Relaxed structures from a DFT study of these cases:
- MoCl5 adsorbed on a full inhibitor layer of phenol (bound by phenol → C6H5O* + ½ H2; 2.6 per nm²) on bare Mo(110)
- the reaction MoCl5 → MoCl4* + Cl* at a full inhibitor layer of phenol (bound by phenol → C6H5O* + ½ H2; 2.6 per nm²) on bare Mo(110)
- the reaction [C6H5O]* + MoCl5 → Cl* + [C6H5O]MoCl4* at a full inhibitor layer of phenol (bound by phenol → C6H5O* + ½ H2; 2.6 per nm²) on bare Mo(110)
- MoCl5 adsorbed on a full inhibitor layer of phenol (bound by phenol → C6H5O* + ½ H2; 2.6 per nm²), less one molecule per cell, on bare Mo(110)

They can include metastable forms and reference structures, such as a clean host or a free molecule. Learned potentials proposed many of the starting structures, and made any amorphous part.

A slab (C18H15Mo88O3), relaxed in r2SCAN+rVV10 with the first 44 atoms held:
124
Lattice="12.9631 0 0 -6.1003 11.8623 0 0 0 22.5" pbc="T T F"
Mo 6.482 0 6
Mo 9.15 0.539 6
Mo 11.819 1.078 6
Mo 1.525 1.618 6
Mo 4.194 2.157 6
Mo 6.863 2.696 6
Mo 9.532 3.235 6
Mo -0.762 3.774 6
Mo 1.906 4.314 6
Mo 4.575 4.853 6
Mo 7.244 5.392 6
Mo -3.05 5.931 6
Mo -0.381 6.47 6
Mo 2.288 7.01 6
Mo 4.957 7.549 6
Mo 7.625 8.088 6
Mo -2.669 8.627 6
Mo 0 9.166 6
Mo 2.669 9.706 6
Mo 5.338 10.245 6
Mo -4.957 10.784 6
Mo -2.288 11.323 6
Mo 0 0 8.223
Mo 2.669 0.539 8.223
Mo 5.338 1.078 8.223
Mo 8.007 1.618 8.223
Mo 10.676 2.157 8.223
Mo 0.381 2.696 8.223
Mo 3.05 3.235 8.223
Mo 5.719 3.774 8.223
Mo 8.388 4.314 8.223
Mo -1.906 4.853 8.223
Mo 0.763 5.392 8.223
Mo 3.431 5.931 8.223
Mo 6.1 6.47 8.223
Mo 8.769 7.01 8.223
Mo -1.525 7.549 8.223
Mo 1.144 8.088 8.223
Mo 3.813 8.627 8.223
Mo 6.482 9.166 8.223
Mo -3.813 9.706 8.223
Mo -1.144 10.245 8.223
Mo 1.525 10.784 8.223
Mo 4.194 11.323 8.223
Mo 11.836 1.067 10.44
Mo 4.192 2.148 10.45
Mo 6.871 2.692 10.449
Mo 1.891 4.323 10.429
Mo 4.563 4.821 10.449
Mo 7.218 5.4 10.449
Mo 9.892 5.932 10.429
Mo 2.252 7.018 10.447
Mo 7.615 8.1 10.427
Mo 0.026 9.159 10.446
Mo 2.688 9.699 10.442
Mo 5.342 10.254 10.449
Mo 0.399 11.845 10.428
Mo 9.168 0.548 10.487
Mo 1.525 1.63 10.462
Mo 9.56 3.232 10.461
Mo -0.765 3.756 10.486
Mo -0.411 6.463 10.453
Mo 4.946 7.541 10.463
Mo -2.668 8.63 10.475
Mo -4.932 10.797 10.474
Mo -2.279 11.343 10.459
Mo 0.004 0.013 12.589
Mo 5.379 1.068 12.619
Mo 7.992 1.614 12.583
Mo 0.339 2.646 12.601
Mo 3 3.223 12.618
Mo 8.284 4.296 12.628
Mo 3.453 6.02 12.621
Mo 6.103 6.533 12.565
Mo -1.499 7.494 12.594
Mo 1.144 8.079 12.555
Mo 3.833 8.688 12.572
Mo 6.504 9.185 12.58
Mo -3.831 9.662 12.583
Mo 4.22 11.334 12.581
Mo 5.645 3.804 12.735
Mo -1.922 4.868 12.659
Mo 0.833 5.378 12.713
Mo 8.754 6.981 12.687
Mo -1.146 10.153 12.651
Mo 1.491 10.778 12.71
Mo 2.703 0.482 12.774
Mo 10.621 2.159 12.812
C 1.564 3.784 14.628
C 6.829 0.616 14.654
C 9.839 3.846 14.702
O 5.285 4.049 14.735
C 3.983 4.383 14.684
C -2.414 6.233 14.671
C -1.664 11.79 14.702
O 3.128 0.232 14.754
C 5.42 0.967 14.804
O 10.178 2.544 14.762
C 2.964 3.374 14.79
C 8.446 4.247 14.807
C -2.083 4.822 14.832
C 8.145 5.667 14.819
C 3.63 5.789 14.804
C 2.239 6.147 14.848
C -1.256 10.395 14.831
C 1.195 5.173 14.878
C 9.167 6.665 14.861
C 0.158 10.095 14.882
C 1.156 11.111 14.897
H 7.541 1.382 14.982
H 0.832 3.032 14.959
H -1.646 6.941 15.012
H 5.157 1.929 15.222
H 3.185 2.414 15.238
H 7.153 5.933 15.175
H 2.004 7.147 15.203
H 0.433 9.108 15.243
H 7.752 3.575 15.299
H -1.179 4.484 15.315
H 4.364 6.446 15.26
H -1.958 9.727 15.321
H 0.308 5.42 15.445
H 8.962 7.603 15.364
H 2.107 10.923 15.38
